Relaxed structures from a DFT study of an adlayer of atomic H on Al-terminated γ-TiAl(110)

They can include metastable forms and reference structures, such as a clean host or a free molecule. Learned potentials proposed many of the starting structures, and made any amorphous part.

A slab (Al48H32Ti36), relaxed in rev-vdW-DF2 with the first 48 atoms held:
116
Lattice="12.1905 0 0 -4.0635 11.2331 0 0 0 22.5" pbc="T T F"
Al 0 1.404 6
Al 4.064 1.404 6
Al 8.127 1.404 6
Al 0 4.212 6
Al 4.064 4.212 6
Al 8.127 4.212 6
Al 0 7.021 6
Al 4.064 7.021 6
Al 8.127 7.021 6
Al 0 9.829 6
Al 4.064 9.829 6
Al 8.127 9.829 6
Ti 2.032 0 7.404
Ti 6.095 0 7.404
Ti 10.159 0 7.404
Ti 2.032 2.808 7.404
Ti 6.095 2.808 7.404
Ti 10.159 2.808 7.404
Ti -2.032 5.617 7.404
Ti 2.032 5.617 7.404
Ti 6.095 5.617 7.404
Ti -2.032 8.425 7.404
Ti 2.032 8.425 7.404
Ti 6.095 8.425 7.404
Al 0 1.404 8.808
Al 4.064 1.404 8.808
Al 8.127 1.404 8.808
Al 0 4.212 8.808
Al 4.064 4.212 8.808
Al 8.127 4.212 8.808
Al 0 7.021 8.808
Al 4.064 7.021 8.808
Al 8.127 7.021 8.808
Al 0 9.829 8.808
Al 4.064 9.829 8.808
Al 8.127 9.829 8.808
Ti 2.032 0 10.212
Ti 6.095 0 10.212
Ti 10.159 0 10.212
Ti 2.032 2.808 10.212
Ti 6.095 2.808 10.212
Ti 10.159 2.808 10.212
Ti -2.032 5.617 10.212
Ti 2.032 5.617 10.212
Ti 6.095 5.617 10.212
Ti -2.032 8.425 10.212
Ti 2.032 8.425 10.212
Ti 6.095 8.425 10.212
Al 0.014 1.41 11.542
Al 4.012 1.414 11.59
Al 8.15 1.377 11.585
Al -0.002 4.222 11.564
Al 4.026 4.276 11.65
Al -0.015 7.016 11.552
Al 8.174 6.99 11.605
Al 8.165 9.794 11.558
Al -0.032 9.873 11.568
Al 8.17 4.169 11.654
Al 4.046 7.058 11.748
Al 4.064 9.843 11.769
Ti 6.004 2.814 12.942
Ti 1.942 0 13.023
Ti 1.937 2.814 12.971
Ti -1.95 5.595 13.022
Ti -1.962 8.409 13.043
Ti 5.986 0.068 13.123
Ti 10.31 2.799 13.091
Ti 1.9 5.648 13.094
Ti 6.114 5.584 13.075
Ti 6.239 8.425 13.086
Ti 1.83 8.484 13.1
Ti 6.259 11.224 13.07
H -0.178 8.483 13.991
H -3.839 11.198 13.995
Al 8.148 1.398 14.123
H 10.717 1.396 14.239
H 6.57 6.989 14.23
H 1.967 1.454 14.276
H 5.676 1.55 14.291
H 1.815 4.147 14.253
H 6.299 4.111 14.255
H 10.385 4.251 14.313
H -1.94 6.973 14.323
H 1.556 7.055 14.276
H -2.019 9.833 14.321
H 6.612 9.806 14.288
H 1.511 9.919 14.314
Al 3.909 1.551 14.52
Al 4.025 4.255 14.535
H 9.307 0.119 14.649
Al 0.016 4.22 14.627
Al 8.165 4.156 14.578
H 2.878 5.672 14.635
H 5.191 5.665 14.64
Al 8.286 6.884 14.596
Al 4.039 7.058 14.614
H 5.23 8.425 14.611
H 2.9 8.493 14.589
Al 4.101 9.866 14.604
H 7.024 0.109 14.689
H 9.316 2.62 14.672
Al 0.152 1.584 14.839
Al -0.102 6.863 14.849
Al 8.291 9.557 14.834
Al -0.161 10.15 14.863
H 3.825 1.197 16.085
H 4.029 4.102 16.123
H 8.055 3.935 16.157
H 0.03 4.174 16.23
H 4.011 7.075 16.205
H 8.316 7.087 16.185
H 4.107 9.899 16.193
H 0.203 1.237 16.377
H -0.17 7.188 16.391
H -0.249 9.705 16.373
H 8.342 9.961 16.358

A slab (Al48H32Ti36), relaxed in rev-vdW-DF2 with the first 48 atoms held:
116
Lattice="12.1905 0 0 -4.0635 11.2331 0 0 0 22.5" pbc="T T F"
Al 0 1.404 6
Al 4.064 1.404 6
Al 8.127 1.404 6
Al 0 4.212 6
Al 4.064 4.212 6
Al 8.127 4.212 6
Al 0 7.021 6
Al 4.064 7.021 6
Al 8.127 7.021 6
Al 0 9.829 6
Al 4.064 9.829 6
Al 8.127 9.829 6
Ti 2.032 0 7.404
Ti 6.095 0 7.404
Ti 10.159 0 7.404
Ti 2.032 2.808 7.404
Ti 6.095 2.808 7.404
Ti 10.159 2.808 7.404
Ti -2.032 5.617 7.404
Ti 2.032 5.617 7.404
Ti 6.095 5.617 7.404
Ti -2.032 8.425 7.404
Ti 2.032 8.425 7.404
Ti 6.095 8.425 7.404
Al 0 1.404 8.808
Al 4.064 1.404 8.808
Al 8.127 1.404 8.808
Al 0 4.212 8.808
Al 4.064 4.212 8.808
Al 8.127 4.212 8.808
Al 0 7.021 8.808
Al 4.064 7.021 8.808
Al 8.127 7.021 8.808
Al 0 9.829 8.808
Al 4.064 9.829 8.808
Al 8.127 9.829 8.808
Ti 2.032 0 10.212
Ti 6.095 0 10.212
Ti 10.159 0 10.212
Ti 2.032 2.808 10.212
Ti 6.095 2.808 10.212
Ti 10.159 2.808 10.212
Ti -2.032 5.617 10.212
Ti 2.032 5.617 10.212
Ti 6.095 5.617 10.212
Ti -2.032 8.425 10.212
Ti 2.032 8.425 10.212
Ti 6.095 8.425 10.212
Al 0.008 1.426 11.542
Al 8.144 9.801 11.529
Al 4.004 1.425 11.624
Al 8.161 1.369 11.582
Al -0.008 4.227 11.581
Al 8.174 4.178 11.603
Al -0.024 7.034 11.579
Al 8.153 6.999 11.572
Al -0.042 9.864 11.608
Al 4.04 4.248 11.685
Al 4.066 7.051 11.746
Al 4.079 9.853 11.776
Ti 6.122 2.819 12.89
Ti -2.026 5.619 12.999
Ti -2.061 8.412 13.004
Ti -2.181 11.219 13.015
Ti 10.385 0.009 13.105
Ti 5.998 0.088 13.133
Ti 1.961 2.793 13.053
Ti 10.248 2.82 13.068
Ti 6.195 5.59 13.06
Ti 1.93 5.663 13.07
Ti 6.273 8.438 13.085
Ti 1.889 8.476 13.097
H 0.104 0.008 13.97
Al 8.167 1.388 14.132
H 10.764 1.477 14.226
H 5.546 1.588 14.243
H 6.371 4.113 14.227
H 1.655 4.221 14.205
H 6.575 7.006 14.222
H 1.719 1.389 14.282
H 10.264 4.292 14.301
H -2.023 7.015 14.294
H 1.584 7.06 14.269
H -2.117 9.795 14.295
H 6.561 9.809 14.309
H 1.551 9.889 14.291
H 2.997 2.869 14.534
Al 4.128 4.283 14.503
Al -0.067 4.387 14.509
Al 8.179 4.191 14.621
H 2.914 5.607 14.628
H 5.237 5.713 14.595
Al 8.267 6.94 14.65
Al 4.031 7.065 14.6
H 5.231 8.412 14.59
H 2.908 8.501 14.616
Al -0.181 9.815 14.63
Al 4.113 9.872 14.6
H 7.024 0.135 14.715
H 9.334 0.141 14.672
Al 3.825 1.296 14.696
H 9.314 2.632 14.677
Al -0.131 7.071 14.716
Al 8.25 9.646 14.831
Al 0.087 1.849 15.026
H -0.065 3.63 15.971
H 4.354 4.009 16.051
H 8.07 3.922 16.19
H 4.041 7.035 16.191
H 8.313 7.005 16.245
H -0.28 9.908 16.219
H 4.145 9.894 16.189
H 3.829 1.46 16.273
H -0.199 6.947 16.306
H 0.113 1.162 16.441
H 8.325 9.946 16.378
